Relaxed structures from a DFT study of Si2 adsorbed on Mo(321)

They can include metastable forms and reference structures, such as a clean host or a free molecule. Learned potentials proposed many of the starting structures, and made any amorphous part.

A slab (Mo66Si2), relaxed in rev-vdW-DF2 with the first 30 atoms held:
68
Lattice="9.9571 0 0 -1.9914 11.1768 0 0 0 22.5" pbc="T T F"
Mo 0 0 6
Mo 7.966 1.863 6
Mo 5.974 3.726 6
Mo 3.983 5.588 6
Mo 1.991 7.451 6
Mo 0 9.314 6
Mo 2.987 0.532 6.841
Mo 0.996 2.395 6.841
Mo 8.961 4.258 6.841
Mo 6.97 6.121 6.841
Mo 4.978 7.983 6.841
Mo 2.987 9.846 6.841
Mo 5.974 1.065 7.683
Mo 3.983 2.927 7.683
Mo 1.991 4.79 7.683
Mo 0 6.653 7.683
Mo 7.966 8.516 7.683
Mo 5.974 10.379 7.683
Mo 8.961 1.597 8.525
Mo 6.97 3.46 8.525
Mo 4.978 5.322 8.525
Mo 2.987 7.185 8.525
Mo 0.996 9.048 8.525
Mo -0.996 10.911 8.525
Mo 3.983 0.266 9.366
Mo 1.991 2.129 9.366
Mo 0 3.992 9.366
Mo 7.966 5.854 9.366
Mo 5.974 7.717 9.366
Mo 3.983 9.58 9.366
Mo 6.991 0.786 10.219
Mo 4.986 2.653 10.178
Mo 2.995 4.519 10.187
Mo 1.011 6.386 10.217
Mo -0.979 8.245 10.216
Mo 6.987 10.107 10.23
Mo 0.036 1.316 11.084
Mo 8.012 3.174 11.063
Mo 6.025 5.038 11.052
Mo 4.029 6.901 11.071
Mo 2.032 8.762 11.072
Mo 0.038 10.623 11.078
Mo 3.008 1.837 11.895
Mo 1.04 3.719 11.895
Mo -0.943 5.563 11.908
Mo 7.009 7.411 11.935
Mo 5.017 9.275 11.927
Mo 3.022 11.143 11.908
Mo 5.94 2.402 12.638
Mo 3.955 4.272 12.653
Mo 8.009 0.514 12.815
Mo 1.995 6.133 12.76
Mo 0.014 7.992 12.779
Mo 7.987 9.845 12.78
Mo 1.026 1.104 13.514
Mo 4.949 6.645 13.54
Mo 2.96 8.501 13.49
Mo 0.992 10.395 13.501
Mo 8.961 2.931 13.554
Mo 6.968 4.768 13.582
Mo 2.029 3.463 14.248
Mo 0.008 5.309 14.22
Mo 7.945 7.168 14.233
Mo 5.949 9.013 14.247
Mo 4.047 1.599 14.289
Mo 3.994 10.904 14.263
Si 6.927 2.111 14.948
Si 4.98 3.917 14.938

A slab (Mo66Si2), relaxed in rev-vdW-DF2 with the first 30 atoms held:
68
Lattice="9.9571 0 0 -1.9914 11.1768 0 0 0 22.5" pbc="T T F"
Mo 0 0 6
Mo 7.966 1.863 6
Mo 5.974 3.726 6
Mo 3.983 5.588 6
Mo 1.991 7.451 6
Mo 0 9.314 6
Mo 2.987 0.532 6.841
Mo 0.996 2.395 6.841
Mo 8.961 4.258 6.841
Mo 6.97 6.121 6.841
Mo 4.978 7.983 6.841
Mo 2.987 9.846 6.841
Mo 5.974 1.065 7.683
Mo 3.983 2.927 7.683
Mo 1.991 4.79 7.683
Mo 0 6.653 7.683
Mo 7.966 8.516 7.683
Mo 5.974 10.379 7.683
Mo 8.961 1.597 8.525
Mo 6.97 3.46 8.525
Mo 4.978 5.322 8.525
Mo 2.987 7.185 8.525
Mo 0.996 9.048 8.525
Mo -0.996 10.911 8.525
Mo 3.983 0.266 9.366
Mo 1.991 2.129 9.366
Mo 0 3.992 9.366
Mo 7.966 5.854 9.366
Mo 5.974 7.717 9.366
Mo 3.983 9.58 9.366
Mo 6.992 0.79 10.235
Mo 5.007 2.646 10.216
Mo 2.991 4.519 10.172
Mo 1.004 6.382 10.211
Mo -0.985 8.252 10.216
Mo 6.987 10.104 10.229
Mo 6.02 5.037 11.044
Mo 4.012 6.905 11.03
Mo 0.042 1.303 11.077
Mo 8.011 3.167 11.073
Mo 2.026 8.769 11.07
Mo 0.032 10.631 11.08
Mo 3.025 1.84 11.903
Mo 1.027 3.712 11.897
Mo -0.945 5.586 11.894
Mo 7 7.42 11.914
Mo 5.002 9.277 11.923
Mo 3.027 11.157 11.919
Mo 3.973 4.26 12.639
Mo 1.988 6.131 12.734
Mo 7.993 0.506 12.8
Mo 6.018 2.388 12.837
Mo 0.029 7.996 12.764
Mo 7.96 9.824 12.793
Mo 0.997 1.098 13.505
Mo 8.997 2.934 13.486
Mo 7.011 4.78 13.511
Mo 4.877 6.628 13.496
Mo 2.943 8.542 13.479
Mo 0.947 10.403 13.495
Mo 0.007 5.316 14.219
Mo 3.957 10.869 14.245
Mo 3.992 1.62 14.264
Mo 2.049 3.496 14.252
Mo 7.96 7.154 14.279
Mo 5.924 8.969 14.272
Si 4.966 4.015 14.947
Si 6.105 6.121 15.654
